Relaxed structures: InAs0.25P0.75/In0.9375Ga0.0625P on InP(001)

Each layer is strained to the substrate's lattice, and an alloy is one quasirandom cell.

A superlattice of the two layers (As6GaIn47P42), relaxed in r2SCAN:
96
Lattice="8.3226 0 0 0 8.3226 0 0 0 35.4429" pbc="T T T"
In 4.197 8.316 0.733
In 8.285 0.004 0.75
In 0.002 4.158 0.791
In 4.159 4.169 0.774
P 2.089 4.168 2.26
P 6.234 4.165 2.254
As 2.088 8.318 2.261
P 6.233 8.319 2.254
In 6.2 2.082 3.719
In 6.239 6.241 3.741
In 2.124 2.123 3.761
In 2.082 6.203 3.785
P 4.172 6.236 5.235
P 8.311 6.235 5.232
P 4.173 2.087 5.262
As 8.313 2.085 5.256
In 4.168 4.174 6.727
In 4.162 8.31 6.718
In 8.316 4.212 6.762
In 0 8.27 6.754
P 2.089 4.188 8.21
P 6.233 4.187 8.212
P 2.089 8.295 8.21
P 6.234 8.296 8.211
In 2.08 2.08 9.641
In 6.242 2.085 9.634
In 2.086 6.242 9.728
In 6.237 6.236 9.72
As 4.166 2.09 11.205
As 8.317 2.09 11.204
P 4.167 6.233 11.195
P 8.317 6.232 11.197
In 4.163 4.214 12.733
In 8.321 4.207 12.742
In 4.202 8.271 12.695
In 8.279 8.278 12.704
P 2.087 4.191 14.211
P 6.236 4.188 14.213
As 2.085 8.298 14.214
P 6.235 8.295 14.217
In 2.126 2.125 15.688
In 6.199 2.083 15.65
In 6.24 6.239 15.728
In 2.081 6.203 15.765
P 4.172 2.089 17.189
As 8.314 2.088 17.181
P 4.169 6.234 17.217
P 8.314 6.233 17.217
In 4.159 0.007 18.67
In 4.169 4.154 18.686
In 8.315 4.19 18.723
In 0.003 8.293 18.706
P 2.091 0.009 20.166
P 6.232 0.001 20.153
P 2.091 4.152 20.17
P 6.232 4.16 20.173
In 6.241 2.076 21.631
In 2.09 6.242 21.622
In 6.232 6.247 21.622
In 2.082 2.08 21.662
P 4.181 2.079 23.126
P 8.303 2.079 23.122
P 4.163 6.243 23.091
P 8.321 6.243 23.072
In 4.185 4.181 24.573
In 8.299 4.184 24.566
In 4.185 8.303 24.575
In 8.3 8.3 24.568
P 2.079 -0.001 25.994
P 2.079 4.162 25.994
P 6.244 4.264 26.086
P 6.244 8.22 26.086
In 2.08 2.08 27.448
In 6.243 2.08 27.449
In 2.08 6.243 27.448
Ga 6.242 6.242 27.448
P 4.264 6.244 28.811
P 8.22 6.244 28.811
P 0 2.079 28.902
P 4.161 2.079 28.903
In 4.18 4.185 30.324
In 8.305 4.184 30.322
In 4.184 8.299 30.332
In 8.3 8.3 30.33
P 6.244 -0.001 31.826
P 2.079 4.18 31.776
P 6.244 4.162 31.804
P 2.079 8.304 31.779
In 2.08 2.082 33.244
In 6.242 2.092 33.276
In 2.075 6.241 33.269
In 6.248 6.231 33.272
P 0.005 2.092 34.735
P 4.156 2.092 34.732
P 4.164 6.231 34.727
P 8.32 6.231 34.749
